Relaxed structures: Fm-3m NiSi2(111) on Ia-3 Sc2O3(110)

11 cells of NiSi2(111) on 2 of Sc2O3(110), with [2-31] along [001]; the film is strained by +3.0% and −3.4% in the plane and +0.3% along its normal. The learned potential PET-MAD placed the film on the substrate, for up to three pairs of terminations. DFT then relaxed up to 6 Å on each side of the interface, with the rest of the substrate held and the rest of the film rigid, and the same atoms of each slab alone.

The interface (44 Ni, 144 O, 96 Sc and 88 Si atoms), relaxed in r2SCAN+rVV10:
372
Lattice="5.6819 8.0354 0 -11.3638 8.0354 0 0 0 46.08" pbc="T T F"
O -3.457 3.939 6.916
O -6.298 11.974 6.916
O -0.845 1.969 6.997
O -3.686 10.005 6.997
O -5.919 6.439 7.131
O 2.603 6.439 7.131
O -8.202 9.745 7.149
O 0.32 9.745 7.149
Sc 1.154 2.233 7.17
Sc -1.688 10.268 7.17
Sc -1.477 3.997 7.339
Sc -4.318 12.033 7.339
Sc -7.118 8.003 7.352
Sc 1.405 8.003 7.352
O 0.702 4.106 7.478
Sc -4.03 5.791 7.504
O -1.932 6.009 7.499
O -2.139 12.142 7.478
Sc -6.871 13.826 7.504
O -4.773 14.044 7.499
Sc -6.973 10.88 8.509
Sc 1.55 10.88 8.509
O -8.107 7.025 8.744
O 0.416 7.025 8.744
Sc -6.882 5.304 8.819
Sc 1.641 5.304 8.819
O -6.138 8.913 8.803
O 2.385 8.913 8.803
O -10.431 9.222 8.825
O -1.908 9.222 8.825
Sc -1.226 1.265 8.902
Sc -4.067 9.301 8.902
O -4.878 4.728 9.048
O -7.719 12.763 9.048
O -2.062 3.25 9.106
O -3.774 7.262 9.062
O 4.749 7.262 9.062
O -4.903 11.286 9.106
Sc -1.66 7.117 9.152
Sc -4.501 15.153 9.152
O 0.826 4.019 10.309
O -2.015 12.054 10.309
Sc -7.327 8.178 10.445
Sc 1.195 8.178 10.445
O -7.861 10.264 10.383
O 0.662 10.264 10.383
O -2.176 5.679 10.592
O -5.017 13.715 10.592
Sc 1.421 2.01 10.683
Sc -4.273 6.023 10.667
Sc 4.25 6.023 10.667
O -6.356 6.352 10.707
O 2.167 6.352 10.707
Sc -1.42 10.045 10.683
O -0.673 1.783 10.908
Sc -1.213 3.865 10.906
O -3.514 9.818 10.908
Sc -4.054 11.9 10.906
O -9.325 8.019 10.978
O -0.803 8.019 10.978
Sc -6.9 4.879 12.13
Sc 1.623 4.879 12.13
O -3.659 7.308 12.214
O 4.864 7.308 12.214
O -6.5 8.759 12.22
O 2.023 8.759 12.22
O -4.743 4.787 12.288
O -7.584 12.823 12.288
Sc -1.623 6.744 12.378
Sc -7.305 10.762 12.378
Sc 1.218 10.762 12.378
Sc -4.464 14.78 12.378
O 1.902 2.818 12.536
O -2.428 3.15 12.468
O -0.413 5.013 12.542
O -0.939 10.853 12.536
O -5.269 11.186 12.468
O -3.254 13.048 12.542
Sc -1.623 1.148 12.626
Sc -4.464 9.183 12.626
O -9.194 7.935 13.796
O -0.671 7.935 13.796
O -6.621 5.987 13.869
O 1.902 5.987 13.869
Sc -4.464 6.17 13.869
Sc 4.059 6.17 13.869
O -0.413 2.155 14.044
O -3.254 10.191 14.044
Sc -1.421 4.018 14.118
Sc -7.102 8.035 14.118
Sc 1.42 8.035 14.118
Sc -4.261 12.053 14.118
O -2.428 5.88 14.191
O -5.269 13.916 14.191
O -5.011 8.136 14.44
O 3.512 8.136 14.44
Sc -9.741 9.901 14.366
Sc -1.218 9.901 14.366
O -7.584 10.084 14.366
O 0.939 10.084 14.366
Sc -9.741 6.888 15.609
Sc -1.218 6.888 15.609
O -2.428 3.023 15.694
O -4.743 5.217 15.699
O -5.269 11.058 15.694
O -7.584 13.253 15.699
O -0.413 4.885 15.767
O -3.254 12.921 15.767
Sc -1.218 1.291 15.857
O 1.902 3.248 15.947
Sc -6.9 5.309 15.857
Sc 1.623 5.309 15.857
Sc -4.059 9.327 15.857
O -0.939 11.283 15.947
O -7.705 7.311 16.016
O 0.818 7.311 16.016
O -10.546 8.762 16.021
O -2.023 8.762 16.021
Sc -4.464 3.157 16.106
Sc -7.305 11.192 16.106
Sc -1.623 4.161 17.349
O -2.17 6.255 17.349
O -4.864 8.032 17.275
O 3.659 8.032 17.275
Sc -4.464 12.197 17.349
O -5.011 14.29 17.349
O -7.852 9.715 17.523
O 0.671 9.715 17.523
Sc 1.42 2.009 17.597
Sc -4.261 6.027 17.597
Sc 4.261 6.027 17.597
Sc -1.421 10.044 17.597
O -0.671 2.338 17.671
O -3.512 10.374 17.671
O -6.353 5.798 17.845
O 2.17 5.798 17.845
Sc -6.9 7.892 17.845
Sc 1.623 7.892 17.845
O -3.659 4.021 17.919
O -6.5 12.056 17.919
Sc -1.218 0.861 19.089
Sc -4.059 8.896 19.089
O 2.023 3.291 19.173
O -0.818 4.742 19.178
O -10.425 8.805 19.247
O -1.902 8.805 19.247
O -0.818 11.326 19.173
O -3.659 12.777 19.178
Sc -1.623 6.744 19.337
Sc -7.305 10.762 19.337
Sc 1.218 10.762 19.337
Sc -4.464 14.78 19.337
O -8.11 7.168 19.427
O 0.413 7.168 19.427
O -3.78 6.836 19.495
O 4.743 6.836 19.495
O -6.095 9.03 19.5
O 2.428 9.03 19.5
Sc -7.305 5.165 19.585
Sc 1.218 5.165 19.585
O -0.939 1.969 20.828
Sc 1.218 2.152 20.828
O -3.512 3.917 20.755
O -3.78 10.005 20.828
Sc -1.623 10.188 20.828
O -6.353 11.952 20.755
O -6.095 6.173 21.003
O 2.428 6.173 21.003
Sc -1.421 4.018 21.077
Sc -7.102 8.035 21.077
Sc 1.42 8.035 21.077
Sc -4.261 12.053 21.077
O -8.11 9.898 21.15
O 0.413 9.898 21.15
Sc -4.059 5.883 21.325
O -1.902 6.066 21.325
Sc -6.9 13.919 21.325
O -4.743 14.101 21.325
O 0.671 4.119 21.399
O -2.17 12.154 21.399
Sc -6.903 10.914 22.531
O -8.14 7.047 22.597
O -6.076 8.93 22.633
Sc 1.621 10.898 22.593
O 0.412 7.053 22.711
O -10.419 9.24 22.667
O -1.893 9.271 22.708
Sc -1.224 1.272 22.796
Sc -6.872 5.313 22.766
Sc 1.598 5.298 22.833
O -3.746 7.286 22.835
O 4.729 7.275 22.844
O 2.403 8.903 22.786
Sc -4.061 9.354 22.846
O -4.853 4.73 22.923
O -7.763 12.795 22.918
O -1.972 3.277 22.981
Sc -10.158 7.183 23.013
O -4.861 11.354 22.994
Sc -1.642 7.183 23.072
Sc -7.29 8.201 24.191
O -7.931 10.224 24.179
O -1.946 12.081 24.219
O 0.622 10.255 24.341
O 0.888 3.954 24.386
Sc 1.141 8.176 24.381
O -5.102 13.77 24.407
O -2.05 5.658 24.495
Sc -4.254 6.042 24.514
Sc 4.209 6.001 24.49
O -6.328 6.438 24.464
Sc -9.937 9.961 24.594
Sc -1.442 10.094 24.593
O 2.167 6.399 24.702
O -0.636 1.588 24.805
Sc -1.22 3.818 24.813
O -3.471 9.935 24.831
Sc -3.969 11.991 24.821
O -9.346 8.009 24.908
O -0.844 8.067 24.955
O -6.122 8.94 25.631
O -7.514 12.558 25.731
O -3.528 7.39 25.775
O -4.889 4.834 25.931
Sc -6.918 5.157 25.928
O -2.552 2.932 25.954
Sc 1.884 4.761 26.055
Sc -7.051 10.661 26.059
O -3.22 13.339 26.144
Sc -4.566 14.756 26.144
Sc -1.691 6.802 26.26
Sc 1.16 11.008 26.266
O 4.614 7.024 26.439
Sc 3.81 9.087 26.356
O 1.649 8.802 26.503
Sc -4.345 9.017 26.485
O -0.132 5.29 26.634
O -9.139 10.651 26.597
O -5.042 11.247 26.56
O -1.095 11.151 26.616
Si 4.068 6.358 28.033
Si 1.389 8.85 28.217
Si 0.179 5.404 28.32
Si -8.716 10.572 28.275
Si -4.961 11.347 28.26
Si -1.241 11.586 28.275
Si -5.963 7.503 28.392
Si -0.659 1.778 28.533
Si -3.287 4.625 28.459
Si -2.324 8.331 28.506
Si -9.465 6.85 28.645
Ni 2.337 4.779 28.967
Ni -6.551 9.812 29.019
Ni -7.399 5.899 29.106
Ni -0.254 7.545 29.122
Ni 0.84 11.038 29.122
Ni -5.446 13.439 29.137
Ni -3.876 6.799 29.218
Ni 3.4 8.282 29.18
Ni -2.966 10.435 29.176
Ni -1.249 3.915 29.314
Ni -9.989 9.014 29.301
Si -5.375 5.181 29.839
Si -7.028 11.949 29.791
Si -3.393 12.589 29.84
Si -2.804 2.36 29.898
Si 0.835 3.205 29.876
Si -1.814 6.06 29.928
Si 1.808 6.827 29.856
Si -7.902 8.17 29.902
Si -4.505 8.935 29.89
Si -0.816 9.67 29.892
Si -5.94 15.567 29.918
Si 2.341 4.654 31.331
Si -7.453 5.978 31.409
Si -0.244 7.496 31.42
Si 3.36 8.223 31.445
Si -6.493 9.747 31.363
Si -2.878 10.415 31.44
Si 0.801 11.101 31.416
Si -5.443 13.345 31.415
Si -1.287 3.854 31.534
Si -3.89 6.77 31.47
Si -10.046 8.957 31.535
Ni 0.808 3.112 32.232
Ni -5.411 5.223 32.223
Ni -7.964 8.15 32.231
Ni -4.452 8.932 32.239
Ni -0.806 9.646 32.228
Ni -7.011 11.865 32.216
Ni -3.382 12.578 32.226
Ni -2.839 2.337 32.268
Ni -1.823 6.031 32.267
Ni 1.794 6.744 32.252
Ni -5.946 15.493 32.263
Si -0.773 1.588 33.003
Si -3.371 4.491 33.016
Si 0.242 5.246 33.024
Si 3.841 5.963 33.011
Si -5.95 7.374 33.025
Si -2.379 8.167 33.011
Si 1.256 8.883 33.01
Si -8.519 10.328 33.018
Si -4.962 11.086 33.002
Si -1.325 11.794 33.002
Si -3.885 14.716 33.002
Si -2.868 2.297 34.563
Si 0.748 3.027 34.563
Si -5.451 5.219 34.563
Si -1.835 5.949 34.563
Si 1.781 6.68 34.563
Si -8.034 8.141 34.563
Si -4.418 8.871 34.563
Si -0.802 9.602 34.563
Si -7 11.793 34.563
Si -3.385 12.524 34.563
Si -5.967 15.446 34.563
Ni -0.81 1.525 35.324
Ni -3.393 4.447 35.324
Ni 0.223 5.178 35.324
Ni 3.838 5.908 35.324
Ni -5.976 7.369 35.324
Ni -2.36 8.1 35.324
Ni 1.256 8.83 35.324
Ni -8.559 10.291 35.324
Ni -4.943 11.021 35.324
Ni -1.327 11.752 35.324
Ni -3.91 14.674 35.324
Si -1.335 3.68 36.128
Si 2.281 4.411 36.128
Si -7.533 5.872 36.128
Si -3.917 6.602 36.128
Si -0.302 7.333 36.128
Si 3.314 8.063 36.128
Si -10.116 8.794 36.128
Si -6.5 9.524 36.128
Si -2.884 10.255 36.128
Si 0.731 10.985 36.128
Si -5.467 13.177 36.128
Si -0.809 1.55 37.684
Si -3.392 4.472 37.684
Si 0.224 5.202 37.684
Si 3.839 5.933 37.684
Si -5.975 7.394 37.684
Si -2.359 8.124 37.684
Si 1.257 8.855 37.684
Si -8.557 10.316 37.684
Si -4.942 11.046 37.684
Si -1.326 11.777 37.684
Si -3.909 14.699 37.684
Ni -1.334 3.7 38.415
Ni 2.282 4.43 38.415
Ni -7.533 5.891 38.415
Ni -3.917 6.622 38.415
Ni -0.301 7.352 38.415
Ni 3.315 8.083 38.415
Ni -10.115 8.813 38.415
Ni -6.5 9.544 38.415
Ni -2.884 10.274 38.415
Ni 0.732 11.005 38.415
Ni -5.466 13.196 38.415
Si -2.889 2.197 39.18
Si 0.726 2.928 39.18
Si -5.472 5.119 39.18
Si -1.856 5.85 39.18
Si 1.76 6.58 39.18
Si -8.055 8.041 39.18
Si -4.439 8.772 39.18
Si -0.823 9.502 39.18
Si -7.022 11.694 39.18
Si -3.406 12.424 39.18
Si -5.989 15.346 39.18

The strained slab of Fm-3m NiSi2(111) alone (44 Ni and 88 Si atoms), relaxed in r2SCAN+rVV10:
132
Lattice="5.6819 8.0354 0 -11.3638 8.0354 0 0 0 24" pbc="T T F"
Si -0.75 1.738 6.655
Si -3.332 4.66 6.655
Si 0.284 5.39 6.655
Si 3.899 6.121 6.655
Si -9.531 6.851 6.655
Si -5.915 7.582 6.655
Si -2.299 8.312 6.655
Si 1.317 9.043 6.655
Si -8.498 10.504 6.655
Si -4.882 11.234 6.655
Si -1.266 11.965 6.655
Ni -1.27 3.9 7.37
Ni 2.346 4.63 7.37
Ni -7.468 6.091 7.37
Ni -3.852 6.822 7.37
Ni -0.236 7.552 7.37
Ni 3.379 8.283 7.37
Ni -10.051 9.013 7.37
Ni -6.435 9.744 7.37
Ni -2.819 10.474 7.37
Ni 0.797 11.205 7.37
Ni -5.402 13.396 7.37
Si -2.83 2.402 8.091
Si 0.786 3.132 8.091
Si -5.412 5.324 8.091
Si -1.797 6.054 8.091
Si 1.819 6.785 8.091
Si -7.995 8.246 8.091
Si -4.379 8.976 8.091
Si -0.764 9.707 8.091
Si -6.962 11.898 8.091
Si -3.346 12.629 8.091
Si -5.929 15.551 8.091
Si -1.274 3.884 9.655
Si 2.342 4.615 9.655
Si -7.472 6.076 9.655
Si -3.856 6.806 9.654
Si -0.241 7.537 9.655
Si 3.375 8.267 9.654
Si -10.055 8.998 9.654
Si -6.439 9.728 9.654
Si -2.823 10.459 9.654
Si 0.792 11.189 9.654
Si -5.406 13.381 9.655
Ni -2.834 2.388 10.441
Ni 0.782 3.118 10.441
Ni -5.417 5.309 10.441
Ni -1.801 6.04 10.441
Ni 1.815 6.77 10.441
Ni -8 8.232 10.441
Ni -4.384 8.962 10.441
Ni -0.768 9.692 10.441
Ni -6.966 11.884 10.441
Ni -3.351 12.614 10.441
Ni -5.934 15.536 10.441
Si -0.782 1.618 11.229
Si -3.364 4.54 11.229
Si 0.251 5.27 11.229
Si 3.867 6.001 11.229
Si -5.947 7.462 11.229
Si -2.331 8.192 11.229
Si 1.284 8.923 11.229
Si -8.53 10.384 11.229
Si -4.914 11.114 11.229
Si -1.298 11.845 11.229
Si -3.881 14.767 11.229
Si -2.843 2.355 12.774
Si 0.773 3.086 12.774
Si -5.425 5.277 12.774
Si -1.81 6.007 12.774
Si 1.806 6.738 12.774
Si -8.008 8.199 12.774
Si -4.392 8.929 12.774
Si -0.777 9.66 12.774
Si -6.975 11.851 12.774
Si -3.359 12.582 12.774
Si -5.942 15.504 12.774
Ni -0.785 1.583 13.535
Ni -3.368 4.505 13.535
Ni 0.248 5.236 13.535
Ni 3.864 5.966 13.535
Ni -5.95 7.427 13.535
Ni -2.335 8.157 13.535
Ni 1.281 8.888 13.535
Ni -8.533 10.349 13.535
Ni -4.917 11.079 13.535
Ni -1.302 11.81 13.535
Ni -3.884 14.732 13.535
Si -1.309 3.738 14.338
Si 2.306 4.469 14.338
Si -7.508 5.93 14.338
Si -3.892 6.66 14.338
Si -0.276 7.391 14.338
Si 3.339 8.121 14.338
Si -10.091 8.852 14.338
Si -6.475 9.582 14.338
Si -2.859 10.313 14.338
Si 0.757 11.043 14.338
Si -5.442 13.235 14.338
Si -0.784 1.608 15.895
Si -3.367 4.53 15.895
Si 0.249 5.26 15.895
Si 3.865 5.991 15.895
Si -5.949 7.452 15.895
Si -2.334 8.182 15.895
Si 1.282 8.913 15.895
Si -8.532 10.374 15.895
Si -4.916 11.104 15.895
Si -1.301 11.835 15.895
Si -3.883 14.757 15.895
Ni -1.309 3.758 16.626
Ni 2.307 4.488 16.626
Ni -7.507 5.949 16.626
Ni -3.892 6.68 16.626
Ni -0.276 7.41 16.626
Ni 3.34 8.141 16.626
Ni -10.09 8.871 16.626
Ni -6.474 9.602 16.626
Ni -2.858 10.332 16.626
Ni 0.757 11.063 16.626
Ni -5.441 13.254 16.626
Si -2.864 2.255 17.391
Si 0.752 2.986 17.391
Si -5.447 5.177 17.391
Si -1.831 5.908 17.391
Si 1.785 6.638 17.391
Si -8.029 8.099 17.391
Si -4.413 8.83 17.391
Si -0.798 9.56 17.391
Si -6.996 11.752 17.391
Si -3.381 12.482 17.391
Si -5.963 15.404 17.391

The interface (44 Ni, 144 O, 96 Sc and 88 Si atoms), relaxed in r2SCAN+rVV10:
372
Lattice="5.6819 8.0354 0 -11.3638 8.0354 0 0 0 46.08" pbc="T T F"
O 0.885 1.275 6.925
O -8.208 6.831 6.919
O 0.315 6.831 6.919
O -1.956 9.31 6.925
Sc -3.897 2.942 7.041
O -6.112 9.026 7.009
O 2.411 9.026 7.009
Sc -6.738 10.978 7.041
O -4.955 4.7 7.082
O -7.796 12.736 7.082
Sc -1.196 1.28 7.226
O -1.998 3.292 7.238
Sc -6.881 5.369 7.202
Sc 1.642 5.369 7.202
Sc -4.037 9.315 7.226
O -4.838 11.327 7.238
O -3.697 7.355 7.281
O 4.826 7.355 7.281
Sc -10.138 7.319 7.37
Sc -1.615 7.319 7.37
O 0.819 4.048 8.405
Sc -7.284 8.191 8.423
Sc 1.239 8.191 8.423
O -2.022 12.084 8.405
O -7.834 10.309 8.564
O 0.689 10.309 8.564
Sc 1.431 2.044 8.728
O -2.148 5.714 8.713
Sc -4.203 6.022 8.664
Sc -1.41 10.079 8.728
O -4.989 13.749 8.713
Sc -7.044 14.057 8.664
O -6.322 6.366 8.831
O 2.201 6.366 8.831
Sc -1.215 3.912 9.024
Sc -4.056 11.947 9.024
O -0.637 1.825 9.093
O -9.348 8.085 9.084
O -0.825 8.085 9.084
O -3.478 9.86 9.093
Sc -6.876 4.875 10.295
Sc 1.647 4.875 10.295
O -3.662 7.302 10.342
O 4.861 7.302 10.342
O -6.51 8.752 10.325
O 2.013 8.752 10.325
O -4.745 4.79 10.412
O -7.586 12.826 10.412
Sc -1.639 6.75 10.513
Sc -7.302 10.771 10.538
Sc 1.221 10.771 10.538
Sc -4.48 14.786 10.513
O -2.433 3.157 10.596
O -5.274 11.193 10.596
O 1.902 2.85 10.671
O -0.4 5.02 10.671
O -0.94 10.886 10.671
O -3.241 13.055 10.671
Sc -4.477 9.169 10.763
Sc 4.046 9.169 10.763
O -9.194 7.935 11.908
O -0.671 7.935 11.908
O -6.621 5.987 11.981
O 1.902 5.987 11.981
Sc -4.464 6.17 11.981
Sc 4.059 6.17 11.981
O -0.413 2.155 12.156
Sc -1.421 4.018 12.229
Sc -7.102 8.035 12.229
Sc 1.42 8.035 12.229
O -3.254 10.191 12.156
Sc -4.261 12.053 12.229
O -2.428 5.88 12.303
O -5.269 13.916 12.303
Sc -9.741 9.901 12.478
Sc -1.218 9.901 12.478
O -7.584 10.084 12.478
O 0.939 10.084 12.478
O -5.011 8.136 12.552
O 3.512 8.136 12.552
Sc -9.741 6.888 13.721
Sc -1.218 6.888 13.721
O -2.428 3.023 13.806
O -4.743 5.217 13.811
O -5.269 11.058 13.806
O -7.584 13.253 13.811
O -0.413 4.885 13.879
O -3.254 12.921 13.879
Sc -1.218 1.291 13.969
Sc -6.9 5.309 13.969
Sc 1.623 5.309 13.969
Sc -4.059 9.327 13.969
O 1.902 3.248 14.059
O -7.705 7.311 14.128
O 0.818 7.311 14.128
O -10.546 8.762 14.133
O -2.023 8.762 14.133
O -0.939 11.283 14.059
Sc -4.464 3.157 14.218
Sc -7.305 11.192 14.218
O -4.864 8.032 15.387
O 3.659 8.032 15.387
Sc -1.623 4.161 15.461
O -2.17 6.255 15.461
Sc -4.464 12.197 15.461
O -5.011 14.29 15.461
O -7.852 9.715 15.635
O 0.671 9.715 15.635
Sc 1.42 2.009 15.709
Sc -4.261 6.027 15.709
Sc 4.261 6.027 15.709
Sc -1.421 10.044 15.709
O -0.671 2.338 15.783
O -3.512 10.374 15.783
O -3.659 4.021 16.031
O -6.353 5.798 15.957
O 2.17 5.798 15.957
Sc -6.9 7.892 15.957
Sc 1.623 7.892 15.957
O -6.5 12.056 16.031
Sc -1.218 0.861 17.2
Sc -4.059 8.896 17.2
O 2.023 3.291 17.285
O -0.818 4.742 17.29
O -0.818 11.326 17.285
O -3.659 12.777 17.29
Sc -1.623 6.744 17.449
O -10.425 8.805 17.359
O -1.902 8.805 17.359
Sc -7.305 10.762 17.449
Sc 1.218 10.762 17.449
Sc -4.464 14.78 17.449
O -8.11 7.168 17.539
O 0.413 7.168 17.539
O -3.78 6.836 17.607
O 4.743 6.836 17.607
O -6.095 9.03 17.612
O 2.428 9.03 17.612
Sc -7.305 5.165 17.697
Sc 1.218 5.165 17.697
O -0.939 1.969 18.94
Sc 1.218 2.152 18.94
O -3.512 3.917 18.866
O -3.78 10.005 18.94
Sc -1.623 10.188 18.94
O -6.353 11.952 18.866
O -6.095 6.173 19.115
O 2.428 6.173 19.115
Sc -1.421 4.018 19.188
Sc -7.102 8.035 19.188
Sc 1.42 8.035 19.188
Sc -4.261 12.053 19.188
O -8.11 9.898 19.262
O 0.413 9.898 19.262
Sc -4.059 5.883 19.437
O -1.902 6.066 19.437
Sc -6.9 13.919 19.437
O -4.743 14.101 19.437
O 0.671 4.119 19.511
O -2.17 12.154 19.511
Sc -4.059 2.87 20.68
Sc -6.9 10.905 20.68
O -8.11 7.04 20.764
O 0.413 7.04 20.764
O -6.095 8.903 20.838
O 2.428 8.903 20.838
O -10.425 9.235 20.77
O -1.902 9.235 20.77
Sc -1.218 1.291 20.928
Sc -6.9 5.309 20.928
Sc 1.623 5.309 20.928
Sc -4.059 9.327 20.928
O -3.78 7.266 21.018
O 4.743 7.266 21.018
O -2.023 3.294 21.087
O -4.864 4.745 21.092
O -4.864 11.329 21.087
O -7.705 12.78 21.092
Sc -10.146 7.174 21.176
Sc -1.623 7.174 21.176
O 0.768 4.033 22.345
O -2.004 12.018 22.326
Sc -7.313 8.184 22.436
Sc 1.225 8.182 22.392
O -7.852 10.28 22.432
O 0.688 10.28 22.417
Sc 1.402 1.986 22.647
O -2.179 5.715 22.617
O -4.999 13.716 22.567
Sc -7.091 14.056 22.629
Sc -4.255 6.023 22.683
O -6.325 6.371 22.714
O 2.165 6.367 22.706
Sc -1.41 10.041 22.663
O -0.678 1.799 22.92
Sc -1.223 3.868 22.913
O -9.338 8.043 22.942
O -3.516 9.767 22.924
Sc -4.049 11.897 22.884
O -0.829 8.029 22.962
Sc -6.862 4.868 24.124
Sc 1.641 4.884 24.131
O 4.869 7.315 24.162
O 1.997 8.785 24.203
O -7.604 12.776 24.179
O -4.724 4.774 24.313
O -6.555 8.814 24.338
Sc -1.594 6.84 24.412
Sc 1.25 10.743 24.428
Sc -7.3 10.804 24.401
Sc -4.484 14.753 24.419
O -3.655 7.251 24.466
O -0.811 10.838 24.548
O -5.254 11.163 24.482
O -3.196 13.059 24.477
O 1.825 2.803 24.559
O -2.361 3.121 24.591
O -0.49 5.046 24.656
Sc 4.001 9.106 24.702
Sc -4.418 9.208 24.747
O -6.658 6.175 25.649
O 1.99 5.934 25.737
O -0.637 7.998 25.705
O -9.257 8.107 25.663
Sc 4.082 6.177 25.782
O -3.139 10.225 25.852
O -5.341 13.677 25.926
Sc -4.677 6.144 25.954
Sc 1.451 7.799 26.04
Sc -4.153 12.088 25.975
Sc -1.392 4.005 26.118
Sc -7.274 7.987 26.081
O 3.458 8.059 26.259
Sc -1.209 9.848 26.3
Sc -9.787 9.882 26.278
O -0.478 2.134 26.392
O -7.739 10.395 26.532
O -2.885 5.278 26.622
O 1.118 9.931 26.553
O -5.201 8.132 26.66
Si -0.529 2.059 28.193
Si 1.52 9.687 28.201
Si -7.966 10.779 28.208
Si -3.017 5.095 28.331
Si 0.57 5.72 28.326
Si -5.44 7.991 28.346
Si -1.003 12.299 28.253
Si -9.229 7.2 28.427
Si 4.187 6.509 28.512
Si -2.028 8.616 28.562
Si -4.611 11.538 28.559
Ni 1.193 3.478 28.948
Ni -2.478 2.919 29.05
Ni -5.07 5.778 29.068
Ni 2.048 7.344 29.084
Ni -11.268 8.026 29.139
Ni -7.584 8.631 29.098
Ni -0.481 10.211 29.225
Ni -6.692 12.356 29.222
Ni -3.038 13.118 29.16
Ni -1.437 6.45 29.258
Ni -4.042 9.419 29.37
Si -4.564 3.656 29.82
Si -0.856 4.308 29.844
Si 2.592 5.138 29.82
Si -7.101 6.508 29.847
Si 3.679 8.773 29.792
Si -9.639 9.447 29.827
Si -3.516 7.235 29.916
Si 0.06 8.067 29.884
Si -6.12 10.185 29.916
Si -2.497 10.991 29.922
Si -5.101 13.866 29.876
Si -2.483 2.907 31.347
Si 1.147 3.585 31.317
Si -5.076 5.809 31.384
Si 2.118 7.318 31.384
Si -11.278 8.043 31.407
Si -7.641 8.712 31.4
Si -3.009 13.145 31.436
Si -1.44 6.527 31.491
Si -0.435 10.223 31.471
Si -6.66 12.404 31.473
Si -4.048 9.476 31.569
Ni -4.532 3.673 32.209
Ni -0.893 4.355 32.219
Ni 2.635 5.152 32.197
Ni -7.118 6.58 32.232
Ni 3.705 8.788 32.196
Ni -9.687 9.502 32.213
Ni -5.08 13.909 32.226
Ni -3.516 7.285 32.259
Ni 0.087 8.066 32.256
Ni -6.131 10.251 32.261
Ni -2.486 11.003 32.27
Si -0.385 2.224 32.99
Si -2.96 5.143 33
Si 0.618 5.911 33.013
Si 4.221 6.643 32.981
Si -9.179 7.358 32.995
Si -5.573 8.085 33.017
Si -1.963 8.826 33.01
Si 1.669 9.561 32.992
Si -8.178 11.037 33.012
Si -4.554 11.76 33.006
Si -0.9 12.479 33.007
Si -4.535 3.718 34.555
Si -0.919 4.449 34.555
Si 2.697 5.179 34.555
Si -7.118 6.64 34.555
Si -3.502 7.37 34.555
Si 0.114 8.101 34.555
Si 3.73 8.832 34.555
Si -9.7 9.562 34.555
Si -6.085 10.292 34.555
Si -2.469 11.023 34.555
Si -5.051 13.945 34.555
Ni -0.394 2.299 35.316
Ni -2.977 5.22 35.316
Ni 0.639 5.951 35.316
Ni 4.255 6.681 35.316
Ni -9.175 7.412 35.316
Ni -5.56 8.142 35.316
Ni -1.944 8.873 35.316
Ni 1.672 9.603 35.316
Ni -8.142 11.064 35.316
Ni -4.527 11.795 35.316
Ni -0.911 12.525 35.316
Si -2.453 3.065 36.119
Si 1.163 3.796 36.119
Si -5.035 5.987 36.119
Si -1.419 6.718 36.119
Si 2.196 7.448 36.119
Si -11.234 8.179 36.119
Si -7.618 8.909 36.119
Si -4.002 9.64 36.119
Si -0.386 10.37 36.119
Si -6.585 12.562 36.119
Si -2.969 13.292 36.119
Si -0.395 2.274 37.675
Si -2.978 5.196 37.675
Si 0.638 5.926 37.675
Si 4.254 6.657 37.675
Si -9.176 7.387 37.675
Si -5.561 8.118 37.675
Si -1.945 8.848 37.675
Si 1.671 9.579 37.675
Si -8.143 11.04 37.675
Si -4.528 11.77 37.675
Si -0.912 12.501 37.675
Ni -2.453 3.046 38.406
Ni 1.163 3.776 38.406
Ni -5.036 5.968 38.406
Ni -1.42 6.698 38.406
Ni 2.196 7.429 38.406
Ni -11.234 8.159 38.406
Ni -7.619 8.889 38.406
Ni -4.003 9.62 38.406
Ni -0.387 10.351 38.406
Ni -6.585 12.542 38.406
Ni -2.97 13.273 38.406
Si -4.514 3.818 39.172
Si -0.898 4.548 39.172
Si 2.718 5.279 39.172
Si -7.096 6.74 39.172
Si -3.481 7.47 39.172
Si 0.135 8.201 39.172
Si 3.751 8.931 39.172
Si -9.679 9.662 39.172
Si -6.063 10.392 39.172
Si -2.448 11.123 39.172
Si -5.03 14.045 39.172
